Relaxed structures from a DFT study of Co(cyclo[CCHCHCHCH]) adsorbed on Co/Si-terminated CoSi(100) precovered with 15.4 Si per nm²

They can include metastable forms and reference structures, such as a clean host or a free molecule. Learned potentials proposed many of the starting structures, and made any amorphous part.

A slab (C5Co49H4Si66), relaxed in rev-vdW-DF2 with the first 48 atoms held:
124
Lattice="12.4992 0 0 -3.1248 9.3744 0 0 0 27.5" pbc="T T F"
Co 0 2.219 6
Co 6.25 2.219 6
Co 3.125 5.344 6
Co 9.374 5.344 6
Co 0 8.469 6
Co 6.25 8.469 6
Si 0.983 0 6.055
Si 7.232 0 6.055
Si 4.107 3.125 6.055
Si 10.357 3.125 6.055
Si 0.983 6.25 6.055
Si 7.232 6.25 6.055
Si 4.687 0.58 6.874
Si 10.937 0.58 6.874
Co 2.468 1.562 6.929
Co 8.718 1.562 6.929
Si 1.562 3.704 6.874
Si 7.812 3.704 6.874
Co -0.657 4.687 6.929
Co 5.593 4.687 6.929
Si -1.562 6.829 6.874
Si 4.687 6.829 6.874
Co 2.468 7.812 6.929
Co 8.718 7.812 6.929
Co 4.687 2.468 8.21
Co 10.937 2.468 8.21
Co 1.562 5.593 8.21
Co 7.812 5.593 8.21
Co -1.562 8.718 8.21
Co 4.687 8.718 8.21
Si 0.58 1.562 8.264
Si 6.829 1.562 8.264
Si 3.704 4.687 8.264
Si 9.954 4.687 8.264
Si 0.58 7.812 8.264
Si 6.829 7.812 8.264
Co 5.344 0 9.138
Co 11.594 0 9.138
Si 3.125 0.983 9.084
Si 9.374 0.983 9.084
Co 2.219 3.125 9.138
Co 8.469 3.125 9.138
Si 0 4.107 9.084
Si 6.25 4.107 9.084
Co -0.906 6.25 9.138
Co 5.344 6.25 9.138
Si 3.125 7.232 9.084
Si 9.374 7.232 9.084
Co 0.008 2.203 10.42
Co 6.255 2.218 10.435
Co 3.143 5.337 10.425
Co 9.355 5.341 10.446
Co -0.001 8.465 10.433
Co 6.248 8.45 10.441
Si 0.99 0.001 10.481
Si 7.234 0.005 10.48
Si 4.124 3.127 10.472
Si 10.355 3.132 10.466
Si 7.234 6.249 10.513
Si 0.987 6.254 10.465
Si 4.699 0.584 11.284
Si 10.942 0.568 11.271
Co 8.714 1.565 11.333
Si 1.561 3.69 11.266
Si 7.81 3.731 11.307
Co -0.669 4.696 11.319
Si -1.566 6.845 11.278
Si 4.704 6.82 11.294
Co 2.475 7.821 11.335
Co 2.492 1.576 11.354
Co 5.622 4.693 11.378
Co 8.726 7.826 11.38
Co 10.976 2.406 12.615
Co 1.607 5.519 12.605
Si 0.609 1.54 12.7
Co 4.702 2.436 12.672
Si 3.73 4.629 12.703
Si 0.585 7.78 12.742
Si 6.854 7.791 12.748
Co -1.556 8.721 12.677
Co 4.712 8.672 12.687
Si 6.837 1.535 12.794
Si 9.95 4.668 12.757
Co 7.79 5.624 12.797
Si 9.344 0.947 13.427
Si -0.034 4.075 13.423
Si 3.107 7.151 13.416
Si 3.15 0.9 13.47
Co 8.465 3.099 13.51
Co -0.924 6.216 13.496
Si 9.423 7.157 13.508
Co 2.115 3.099 13.62
Si 6.282 4.017 13.551
Co 2.185 9.322 13.57
Co 5.263 6.245 13.666
Co 8.453 9.367 13.697
Si 11.506 2.049 14.865
Si 2.238 5.284 14.894
Si 4.665 2.416 15.037
Si 4.998 8.219 15
Si -1.726 9.143 15.045
Si 7.952 5.998 15.222
Si 9.332 4.123 15.446
Si 4.511 4.758 15.401
Si -0.278 7.308 15.437
Si 2.043 7.874 15.495
Si 10.071 0.173 15.63
Si 6.291 0.817 15.643
Si 8.421 2.006 15.627
Si -0.973 5.087 15.621
Si 0.822 3.448 15.71
Si 2.464 1.78 15.817
Si 8.816 8.164 15.972
Si 5.892 6.306 16.298
Co 3.654 8.404 16.865
C 5.089 7.208 17.764
H 3.325 5.812 17.983
H 6.131 9.186 18.121
C 3.768 6.786 18.179
C 5.243 8.569 18.234
C 3.126 7.875 18.839
C 4.041 8.973 18.873
H 2.118 7.867 19.246
H 6.981 0.573 19.321

A slab (C5Co49H4Si66), relaxed in rev-vdW-DF2 with the first 48 atoms held:
124
Lattice="12.4992 0 0 -3.1248 9.3744 0 0 0 27.5" pbc="T T F"
Co 0 2.219 6
Co 6.25 2.219 6
Co 3.125 5.344 6
Co 9.374 5.344 6
Co 0 8.469 6
Co 6.25 8.469 6
Si 0.983 0 6.055
Si 7.232 0 6.055
Si 4.107 3.125 6.055
Si 10.357 3.125 6.055
Si 0.983 6.25 6.055
Si 7.232 6.25 6.055
Si 4.687 0.58 6.874
Si 10.937 0.58 6.874
Co 2.468 1.562 6.929
Co 8.718 1.562 6.929
Si 1.562 3.704 6.874
Si 7.812 3.704 6.874
Co -0.657 4.687 6.929
Co 5.593 4.687 6.929
Si -1.562 6.829 6.874
Si 4.687 6.829 6.874
Co 2.468 7.812 6.929
Co 8.718 7.812 6.929
Co 4.687 2.468 8.21
Co 10.937 2.468 8.21
Co 1.562 5.593 8.21
Co 7.812 5.593 8.21
Co -1.562 8.718 8.21
Co 4.687 8.718 8.21
Si 0.58 1.562 8.264
Si 6.829 1.562 8.264
Si 3.704 4.687 8.264
Si 9.954 4.687 8.264
Si 0.58 7.812 8.264
Si 6.829 7.812 8.264
Co 5.344 0 9.138
Co 11.594 0 9.138
Si 3.125 0.983 9.084
Si 9.374 0.983 9.084
Co 2.219 3.125 9.138
Co 8.469 3.125 9.138
Si 0 4.107 9.084
Si 6.25 4.107 9.084
Co -0.906 6.25 9.138
Co 5.344 6.25 9.138
Si 3.125 7.232 9.084
Si 9.374 7.232 9.084
Co -0.006 2.204 10.431
Co 6.25 2.211 10.431
Co 3.142 5.341 10.428
Co 9.365 5.339 10.437
Co 0 8.458 10.431
Co 6.261 8.461 10.437
Si 4.116 3.133 10.474
Si 10.356 3.13 10.479
Si 0.992 6.255 10.475
Si 7.24 6.258 10.5
Si -2.143 9.371 10.48
Si 4.113 9.363 10.486
Si 4.697 0.582 11.269
Si 10.947 0.578 11.297
Co 2.479 1.574 11.317
Co 8.72 1.563 11.345
Si 1.558 3.704 11.262
Si 7.813 3.722 11.292
Co -0.654 4.688 11.333
Si -1.568 6.837 11.278
Si 4.706 6.815 11.299
Co 2.487 7.803 11.349
Co 5.62 4.701 11.357
Co 8.717 7.827 11.39
Co 1.62 5.538 12.635
Si 6.814 1.513 12.736
Si 0.618 1.554 12.72
Co 10.957 2.428 12.68
Co 4.69 2.466 12.653
Si 3.751 4.676 12.721
Co 7.828 5.601 12.735
Si 0.597 7.776 12.747
Co 4.719 8.621 12.675
Co -1.578 8.719 12.659
Si 9.961 4.662 12.76
Si 6.858 7.796 12.762
Si 3.159 0.864 13.401
Si 9.325 0.897 13.442
Co 2.19 3.098 13.526
Co 8.404 3.083 13.527
Si 6.265 4 13.479
Si 0 4.072 13.47
Co -0.909 6.229 13.482
Si 9.418 7.149 13.532
Si 3.098 7.151 13.511
Co 2.184 9.34 13.481
Co 5.333 6.193 13.713
Co 11.566 0.049 13.761
Si 11.449 2.108 14.916
Si 2.076 5.011 14.938
Si 4.283 2.649 15.039
Si -1.752 9.184 15.029
Si 7.806 5.856 15.114
Si 4.902 8.149 15.118
Si -0.103 7.465 15.337
Si 5.899 0.97 15.5
Si 8.178 1.803 15.455
Si 9.323 4.005 15.455
Si 4.416 4.938 15.474
Si 1.987 2.057 15.606
Si -1.101 5.31 15.554
Si 2.344 8.069 15.641
Si 10.052 0.122 15.711
Si 8.797 8.024 15.87
Si 0.286 3.542 16.376
Si 5.893 6.406 16.459
Co 10.004 2.18 16.805
C -0.838 2.95 17.823
H 12.204 0.766 17.937
C 11.484 1.557 18.146
H 10.259 4.678 18.194
C 10.457 3.61 18.266
C 10.204 1.368 18.761
C 9.566 2.637 18.829
H 9.791 0.42 19.099
H 8.576 2.838 19.23

A slab (C5Co49H4Si66), relaxed in rev-vdW-DF2 with the first 48 atoms held:
124
Lattice="12.4992 0 0 -3.1248 9.3744 0 0 0 27.5" pbc="T T F"
Co 0 2.219 6
Co 6.25 2.219 6
Co 3.125 5.344 6
Co 9.374 5.344 6
Co 0 8.469 6
Co 6.25 8.469 6
Si 0.983 0 6.055
Si 7.232 0 6.055
Si 4.107 3.125 6.055
Si 10.357 3.125 6.055
Si 0.983 6.25 6.055
Si 7.232 6.25 6.055
Si 4.687 0.58 6.874
Si 10.937 0.58 6.874
Co 2.468 1.562 6.929
Co 8.718 1.562 6.929
Si 1.562 3.704 6.874
Si 7.812 3.704 6.874
Co -0.657 4.687 6.929
Co 5.593 4.687 6.929
Si -1.562 6.829 6.874
Si 4.687 6.829 6.874
Co 2.468 7.812 6.929
Co 8.718 7.812 6.929
Co 4.687 2.468 8.21
Co 10.937 2.468 8.21
Co 1.562 5.593 8.21
Co 7.812 5.593 8.21
Co -1.562 8.718 8.21
Co 4.687 8.718 8.21
Si 0.58 1.562 8.264
Si 6.829 1.562 8.264
Si 3.704 4.687 8.264
Si 9.954 4.687 8.264
Si 0.58 7.812 8.264
Si 6.829 7.812 8.264
Co 5.344 0 9.138
Co 11.594 0 9.138
Si 3.125 0.983 9.084
Si 9.374 0.983 9.084
Co 2.219 3.125 9.138
Co 8.469 3.125 9.138
Si 0 4.107 9.084
Si 6.25 4.107 9.084
Co -0.906 6.25 9.138
Co 5.344 6.25 9.138
Si 3.125 7.232 9.084
Si 9.374 7.232 9.084
Co 0.024 2.227 10.433
Co 6.244 2.212 10.431
Co 9.366 5.335 10.431
Co 0.011 8.463 10.428
Co 6.248 8.458 10.42
Si 0.999 0.015 10.48
Si 4.105 3.122 10.492
Si 10.364 3.132 10.461
Co 3.123 5.325 10.457
Si 0.992 6.253 10.486
Si 7.231 6.254 10.479
Si 4.106 9.368 10.48
Si 4.686 0.582 11.289
Si 10.944 0.574 11.266
Co 8.716 1.56 11.33
Si 1.585 3.697 11.32
Si 7.812 3.716 11.279
Co -0.646 4.702 11.339
Co 5.607 4.698 11.346
Si -1.566 6.848 11.259
Si 4.695 6.815 11.299
Co 2.496 7.804 11.341
Co 8.729 7.834 11.325
Co 2.47 1.559 11.405
Co 10.974 2.404 12.597
Si 6.839 1.536 12.731
Co 4.679 2.467 12.665
Si 9.935 4.665 12.726
Co 1.583 5.571 12.732
Co 7.791 5.603 12.679
Si 6.847 7.81 12.695
Co 4.722 8.649 12.667
Co -1.521 8.685 12.671
Si 0.623 1.505 12.784
Si 3.745 4.67 12.754
Si 0.617 7.791 12.757
Si 9.336 0.921 13.442
Si -0.02 4.04 13.417
Si 9.344 7.163 13.423
Co 5.348 -0.001 13.479
Co 8.46 3.089 13.49
Si 6.287 4 13.473
Co -1.021 6.251 13.514
Si 3.103 7.192 13.525
Co 11.498 0.01 13.625
Si 3.172 0.843 13.566
Co 2.174 3.116 13.703
Co 5.363 6.219 13.674
Si 11.522 2.076 14.853
Si 4.491 2.825 15.036
Si 2.058 5.229 15.021
Si -1.246 8.12 14.975
Si 5.065 8.16 15.041
Si 7.763 6.005 15.074
Si 6.138 1.227 15.337
Si -1.083 4.921 15.391
Si 9.149 4.139 15.468
Si 4.382 5.105 15.46
Si 8.396 1.952 15.608
Si 2.694 8.355 15.642
Si 10.177 0.254 15.723
Si 8.924 8.113 15.685
Si 2.683 1.505 15.842
Si 0.947 3.061 15.769
Si 0.637 7.449 16.314
Si 5.931 6.48 16.507
Co 0.618 5.069 16.83
C 0.564 6.716 18.023
H -1.603 6.094 18.229
H 2.788 6.303 18.187
C -0.551 5.842 18.347
C 1.768 5.951 18.337
C -0.041 4.589 18.792
C 1.392 4.663 18.785
H -0.633 3.726 19.086
H 2.07 3.862 19.076

A slab (C5Co49H4Si66), relaxed in rev-vdW-DF2 with the first 48 atoms held:
124
Lattice="12.4992 0 0 -3.1248 9.3744 0 0 0 27.5" pbc="T T F"
Co 0 2.219 6
Co 6.25 2.219 6
Co 3.125 5.344 6
Co 9.374 5.344 6
Co 0 8.469 6
Co 6.25 8.469 6
Si 0.983 0 6.055
Si 7.232 0 6.055
Si 4.107 3.125 6.055
Si 10.357 3.125 6.055
Si 0.983 6.25 6.055
Si 7.232 6.25 6.055
Si 4.687 0.58 6.874
Si 10.937 0.58 6.874
Co 2.468 1.562 6.929
Co 8.718 1.562 6.929
Si 1.562 3.704 6.874
Si 7.812 3.704 6.874
Co -0.657 4.687 6.929
Co 5.593 4.687 6.929
Si -1.562 6.829 6.874
Si 4.687 6.829 6.874
Co 2.468 7.812 6.929
Co 8.718 7.812 6.929
Co 4.687 2.468 8.21
Co 10.937 2.468 8.21
Co 1.562 5.593 8.21
Co 7.812 5.593 8.21
Co -1.562 8.718 8.21
Co 4.687 8.718 8.21
Si 0.58 1.562 8.264
Si 6.829 1.562 8.264
Si 3.704 4.687 8.264
Si 9.954 4.687 8.264
Si 0.58 7.812 8.264
Si 6.829 7.812 8.264
Co 5.344 0 9.138
Co 11.594 0 9.138
Si 3.125 0.983 9.084
Si 9.374 0.983 9.084
Co 2.219 3.125 9.138
Co 8.469 3.125 9.138
Si 0 4.107 9.084
Si 6.25 4.107 9.084
Co -0.906 6.25 9.138
Co 5.344 6.25 9.138
Si 3.125 7.232 9.084
Si 9.374 7.232 9.084
Co 0.011 2.212 10.437
Co 6.241 2.219 10.441
Co 3.109 5.307 10.431
Co 9.375 5.341 10.444
Co 0.003 8.473 10.426
Co 6.26 8.465 10.409
Si 0.988 0.009 10.485
Si 7.233 0.018 10.464
Si 4.112 3.111 10.507
Si 10.357 3.133 10.474
Si 0.982 6.242 10.476
Si 7.239 6.249 10.492
Si 4.68 6.828 11.234
Si 4.694 0.608 11.287
Si 10.94 0.57 11.276
Co 8.713 1.588 11.332
Si 1.568 3.689 11.302
Si 7.81 3.728 11.309
Co 5.635 4.674 11.343
Si -1.554 6.835 11.285
Co 2.466 7.8 11.311
Co 2.472 1.564 11.411
Co -0.656 4.697 11.354
Co 8.73 7.826 11.366
Co 10.953 2.391 12.637
Co 4.707 8.707 12.588
Si 3.74 4.654 12.682
Co 1.569 5.531 12.702
Co 7.822 5.602 12.725
Si 0.605 7.8 12.721
Si 6.83 7.807 12.7
Co -1.548 8.667 12.668
Si 0.588 1.486 12.79
Si 6.83 1.577 12.768
Co 4.684 2.507 12.766
Si 9.966 4.685 12.765
Si 9.289 0.914 13.435
Si -0.035 4.007 13.436
Co 5.285 6.261 13.398
Si 3.145 7.169 13.418
Co 2.222 9.341 13.449
Si 3.189 0.822 13.509
Co 8.473 3.108 13.526
Si 9.37 7.168 13.483
Si 6.263 4.099 13.627
Co 2.18 3.058 13.695
Co -0.903 6.292 13.674
Co 8.338 9.338 13.667
Si 11.341 1.966 14.916
Si 2.234 5.141 14.908
Si 5.021 7.878 15.015
Si -1.389 8.417 15.032
Si 4.268 2.709 15.188
Si 8.098 5.837 15.211
Si 5.957 1.119 15.36
Si -0.967 4.858 15.524
Si 8.244 1.86 15.554
Si 0.822 3.033 15.623
Si 9.355 3.902 15.579
Si 5.817 5.667 15.582
Si 0.459 6.924 15.609
Si 2.589 8.194 15.566
Si 9.951 0.074 15.694
Si 2.45 1.311 15.819
Si 8.842 8.091 15.789
Si 3.929 4.666 16.452
Co 0.867 4.991 16.878
C 2.698 4.809 17.901
H 2.469 7.045 18.024
C 2.058 6.057 18.227
H 1.966 2.707 18.272
C 1.786 3.777 18.345
C 0.789 5.797 18.836
C 0.622 4.385 18.908
H 0.087 6.548 19.188
H -0.239 3.856 19.311

A slab (C5Co49H4Si66), relaxed in rev-vdW-DF2 with the first 48 atoms held:
124
Lattice="12.4992 0 0 -3.1248 9.3744 0 0 0 27.5" pbc="T T F"
Co 0 2.219 6
Co 6.25 2.219 6
Co 3.125 5.344 6
Co 9.374 5.344 6
Co 0 8.469 6
Co 6.25 8.469 6
Si 0.983 0 6.055
Si 7.232 0 6.055
Si 4.107 3.125 6.055
Si 10.357 3.125 6.055
Si 0.983 6.25 6.055
Si 7.232 6.25 6.055
Si 4.687 0.58 6.874
Si 10.937 0.58 6.874
Co 2.468 1.562 6.929
Co 8.718 1.562 6.929
Si 1.562 3.704 6.874
Si 7.812 3.704 6.874
Co -0.657 4.687 6.929
Co 5.593 4.687 6.929
Si -1.562 6.829 6.874
Si 4.687 6.829 6.874
Co 2.468 7.812 6.929
Co 8.718 7.812 6.929
Co 4.687 2.468 8.21
Co 10.937 2.468 8.21
Co 1.562 5.593 8.21
Co 7.812 5.593 8.21
Co -1.562 8.718 8.21
Co 4.687 8.718 8.21
Si 0.58 1.562 8.264
Si 6.829 1.562 8.264
Si 3.704 4.687 8.264
Si 9.954 4.687 8.264
Si 0.58 7.812 8.264
Si 6.829 7.812 8.264
Co 5.344 0 9.138
Co 11.594 0 9.138
Si 3.125 0.983 9.084
Si 9.374 0.983 9.084
Co 2.219 3.125 9.138
Co 8.469 3.125 9.138
Si 0 4.107 9.084
Si 6.25 4.107 9.084
Co -0.906 6.25 9.138
Co 5.344 6.25 9.138
Si 3.125 7.232 9.084
Si 9.374 7.232 9.084
Co 0.007 2.203 10.43
Co 6.251 2.221 10.436
Co 3.147 5.344 10.412
Co 9.366 5.338 10.426
Co 0.003 8.475 10.427
Co 6.252 8.462 10.426
Si 0.987 0.003 10.479
Si 7.234 0.01 10.481
Si 4.12 3.143 10.507
Si 10.353 3.12 10.472
Si 7.23 6.246 10.497
Si 0.991 6.258 10.463
Si 4.702 0.61 11.278
Si 10.943 0.571 11.283
Co 8.731 1.576 11.332
Si 1.577 3.692 11.279
Si 7.797 3.715 11.312
Co -0.674 4.66 11.316
Si -1.552 6.823 11.269
Si 4.686 6.823 11.282
Co 2.465 7.832 11.348
Co 2.486 1.582 11.36
Co 5.59 4.683 11.39
Co 8.725 7.824 11.365
Co 1.57 5.536 12.532
Co 4.691 8.712 12.638
Si 0.608 1.53 12.727
Co 10.963 2.396 12.657
Co 4.739 2.475 12.714
Co 7.825 5.579 12.688
Si 6.846 7.803 12.72
Co -1.563 8.691 12.652
Si 6.852 1.563 12.769
Si 9.966 4.64 12.763
Si 0.595 7.774 12.77
Si 3.712 4.659 12.897
Si 3.156 0.859 13.423
Si 0.032 4.057 13.445
Co -0.907 6.168 13.449
Si 9.314 0.925 13.459
Co 8.46 3.091 13.549
Co 5.318 6.28 13.491
Si 3.106 7.122 13.469
Si 9.425 7.119 13.462
Co 2.208 9.362 13.525
Si 6.265 4.096 13.629
Co 2.149 3.1 13.682
Co 8.437 9.341 13.655
Si 11.549 1.952 14.888
Si 4.975 1.662 15.035
Si 5.251 7.937 15.021
Si -1.629 8.946 15.042
Si 8.158 5.768 15.135
Si 2.827 4.602 15.43
Si -0.172 7.147 15.433
Si 8.267 1.973 15.621
Si 9.5 3.923 15.563
Si -0.903 4.974 15.557
Si 10.101 0.096 15.681
Si 2.572 1.612 15.663
Si 5.91 5.693 15.714
Si 2.146 6.939 15.671
Si 3.268 8.976 15.697
Si 0.874 3.293 15.792
Si 8.836 8.039 15.84
Si 4.87 3.741 16.354
Co 6.47 1.509 16.832
C 5.417 2.897 17.929
H 3.994 1.15 18.132
H 7.457 3.84 18.113
C 4.993 1.554 18.278
C 6.815 2.977 18.279
C 6.108 0.843 18.811
C 7.234 1.718 18.811
H 8.239 1.468 19.142
H 2.973 9.187 19.157
